Relaxed structures from a DFT study of the gas-phase oxidative addition Ir(acac)(CO)2 + NH3 → IrH(acac)(NH2)(CO)2; acac: acetylacetonate

They can include metastable forms and fragments. Learned potentials proposed many of the starting structures.

A free molecule (7 C, 10 H, 1 Ir, 1 N and 4 O atoms, singlet), relaxed in ωB97X-D3(BJ):
23
pbc="F F F"
Ir 1.391 0.681 0.769
C -1.93 1.534 -1.855
H -1.34 1.654 -2.777
H -2.158 2.542 -1.478
H -2.863 1.006 -2.086
C -1.094 0.803 -0.835
O -0.023 1.423 -0.512
C -1.527 -0.432 -0.343
H -2.461 -0.821 -0.745
C -0.87 -1.224 0.616
C -1.459 -2.557 0.999
H -1.434 -2.671 2.092
H -0.822 -3.346 0.567
H -2.485 -2.684 0.63
O 0.207 -0.937 1.224
C 2.645 0.001 1.979
O 3.389 -0.431 2.724
C 2.438 2.177 0.391
O 3.061 3.098 0.144
H 0.662 1.477 1.988
N 1.915 -0.497 -0.896
H 2.857 -0.875 -0.862
H 1.9 0.078 -1.734
